Relaxed structures: P-421c Pd4Se(001) on Fm-3m LaS(100)

5 cells of Pd4Se(001) on 8 of LaS(100), with [120] along [001]; the film is strained by −0.2% and −0.2% in the plane and +0.4% along its normal. The learned potential PET-MAD placed the film on the substrate, for up to three pairs of terminations. DFT then relaxed up to 6 Å on each side of the interface, with the rest of the substrate held and the rest of the film rigid, and the same atoms of each slab alone.

The strained slab of P-421c Pd4Se(001) alone (100 Pd and 25 Se atoms), relaxed in r2SCAN+rVV10:
125
Lattice="8.2953 8.2953 0 -8.2953 8.2953 0 0 0 26.88" pbc="T T F"
Se -0.027 6.143 6.933
Se -5.008 7.801 6.933
Se 6.606 9.459 6.933
Se 1.634 11.12 6.933
Se -3.351 12.777 6.932
Pd 1.416 4.418 7.895
Pd -3.561 6.079 7.895
Pd 3.508 6.212 7.894
Pd -1.467 7.87 7.894
Pd 3.075 9.395 7.895
Pd -6.446 9.529 7.894
Pd -1.904 11.056 7.894
Pd 5.168 11.188 7.894
Pd 0.192 12.845 7.894
Pd -0.244 16.032 7.894
Pd -0.587 2.285 8.804
Pd -1.126 5.026 8.806
Pd -6.104 6.684 8.807
Pd 1.072 7.263 8.806
Pd 5.511 8.343 8.809
Pd -3.904 8.921 8.803
Pd 0.533 10.003 8.805
Pd -4.445 11.661 8.808
Pd 2.732 12.24 8.806
Pd -2.246 13.898 8.802
Se 1.629 2.825 9.74
Se -3.346 4.485 9.74
Se 3.29 7.803 9.741
Se -1.687 9.462 9.739
Se -0.029 14.438 9.739
Pd 1.087 5.077 10.63
Pd 3.839 5.553 10.63
Pd -3.89 6.736 10.63
Pd -1.139 7.212 10.63
Pd 7.724 8.395 10.63
Pd -6.115 8.871 10.63
Pd 2.745 10.054 10.63
Pd 5.497 10.53 10.63
Pd -2.231 11.714 10.63
Pd 0.52 12.189 10.63
Pd 0.09 2.642 11.689
Pd -1.803 4.671 11.687
Pd 1.749 7.619 11.689
Pd 4.833 7.989 11.687
Pd -3.228 9.278 11.689
Pd -0.145 9.648 11.686
Pd -5.122 11.307 11.686
Pd 3.408 12.596 11.689
Pd -1.569 14.255 11.689
Pd 1.515 14.626 11.686
Se -0.027 6.142 12.567
Se -5.005 7.801 12.567
Se 6.609 9.46 12.567
Se 1.632 11.119 12.567
Se -3.345 12.778 12.567
Pd 1.434 4.381 13.454
Pd -3.543 6.04 13.454
Pd 3.494 6.253 13.452
Pd -1.483 7.912 13.452
Pd 3.094 9.358 13.454
Pd -6.46 9.571 13.452
Pd -1.884 11.017 13.454
Pd 5.153 11.23 13.452
Pd 0.176 12.889 13.452
Pd -0.225 15.994 13.454
Pd -0.595 2.279 14.534
Pd -1.121 5.029 14.536
Pd -6.098 6.688 14.536
Pd 1.064 7.256 14.534
Pd 5.515 8.347 14.536
Pd -3.913 8.915 14.534
Pd 0.538 10.006 14.536
Pd -4.439 11.665 14.536
Pd 2.723 12.233 14.534
Pd -2.254 13.892 14.534
Se 1.63 2.825 15.394
Se -3.348 4.484 15.394
Se 3.289 7.803 15.394
Se -1.688 9.462 15.394
Se -0.029 14.439 15.394
Pd 1.074 5.063 16.294
Pd 3.848 5.568 16.294
Pd -3.903 6.722 16.294
Pd -1.129 7.227 16.294
Pd 7.71 8.381 16.294
Pd -6.106 8.886 16.294
Pd 2.733 10.04 16.294
Pd 5.507 10.545 16.294
Pd -2.244 11.699 16.294
Pd 0.53 12.204 16.294
Pd 0.115 2.618 17.327
Pd -1.833 4.694 17.328
Pd 1.774 7.595 17.327
Pd 4.803 8.012 17.328
Pd -3.203 9.254 17.327
Pd -0.174 9.671 17.328
Pd -5.152 11.33 17.328
Pd 3.433 12.572 17.327
Pd -1.544 14.231 17.327
Pd 1.485 14.648 17.328
Se -0.03 6.143 18.325
Se -5.007 7.802 18.325
Se 6.606 9.461 18.325
Se 1.629 11.12 18.325
Se -3.348 12.779 18.325
Pd 1.392 4.339 19.157
Pd -3.585 5.998 19.157
Pd 3.528 6.288 19.154
Pd -1.45 7.947 19.154
Pd 3.051 9.316 19.157
Pd -6.427 9.606 19.154
Pd -1.926 10.975 19.157
Pd 5.187 11.265 19.154
Pd 0.209 12.925 19.154
Pd -0.267 15.952 19.157
Pd -0.431 2.367 19.989
Pd -1.284 4.941 19.991
Pd -6.261 6.6 19.991
Pd 1.228 7.344 19.989
Pd 5.352 8.26 19.991
Pd -3.749 9.003 19.989
Pd 0.375 9.919 19.991
Pd -4.602 11.578 19.991
Pd 2.887 12.321 19.989
Pd -2.09 13.98 19.989
